Relaxed structures: MgGe2

In MgGe2, every Mg atom was replaced by Li or Cd. Each began in the structure of MgGe2, and the atoms and the lattice relaxed within its symmetry.

MgGe2 (R-3m), relaxed in LDA (GPAW):
{"group": "R-3m", "cell": {"a": 3.878, "c": 13.86}, "sites": [["Ge", "6c", 0, 0, 0.209], ["Mg", "3a", 0, 0, 0]]}

MgGe2 (R-3m), relaxed in r2SCAN-L (VASP):
{"group": "R-3m", "cell": {"a": 3.94, "c": 13.885}, "sites": [["Ge", "6c", 0, 0, 0.2092], ["Mg", "3a", 0, 0, 0]]}

LiGe2 (R-3m), relaxed in r2SCAN (GPAW):
{"group": "R-3m", "cell": {"a": 3.929, "c": 13.443}, "sites": [["Ge", "6c", 0, 0, 0.204], ["Li", "3a", 0, 0, 0]]}

LiGe2 (R-3m), relaxed in r2SCAN-L (VASP):
{"group": "R-3m", "cell": {"a": 3.917, "c": 13.09}, "sites": [["Ge", "6c", 0, 0, 0.2065], ["Li", "3a", 0, 0, 0]]}

CdGe2 (R-3m), relaxed in LDA (GPAW):
{"group": "R-3m", "cell": {"a": 3.905, "c": 14.374}, "sites": [["Cd", "3a", 0, 0, 0], ["Ge", "6c", 0, 0, 0.2081]]}

CdGe2 (R-3m), relaxed in r2SCAN (GPAW):
{"group": "R-3m", "cell": {"a": 3.946, "c": 14.922}, "sites": [["Cd", "3a", 0, 0, 0], ["Ge", "6c", 0, 0, 0.2044]]}

CdGe2 (R-3m), relaxed in r2SCAN-L (VASP):
{"group": "R-3m", "cell": {"a": 3.962, "c": 15.125}, "sites": [["Cd", "3a", 0, 0, 0], ["Ge", "6c", 0, 0, 0.2042]]}

CdGe2 (R-3m), held on the lattice of MgGe2, relaxed in PBEsol (VASP):
{"group": "R-3m", "cell": {"a": 3.909, "c": 14.029}, "sites": [["Cd", "3a", 0, 0, 0], ["Ge", "6c", 0, 0, 0.2092]]}

CdGe2 (R-3m), held on the lattice of MgGe2, relaxed in r2SCAN (GPAW):
{"group": "R-3m", "cell": {"a": 3.92, "c": 14.04}, "sites": [["Cd", "3a", 0, 0, 0], ["Ge", "6c", 0, 0, 0.2081]]}

CdGe2 (R-3m), held on the lattice of MgGe2, relaxed in r2SCAN-L (VASP):
{"group": "R-3m", "cell": {"a": 3.938, "c": 13.89}, "sites": [["Cd", "3a", 0, 0, 0], ["Ge", "6c", 0, 0, 0.209]]}
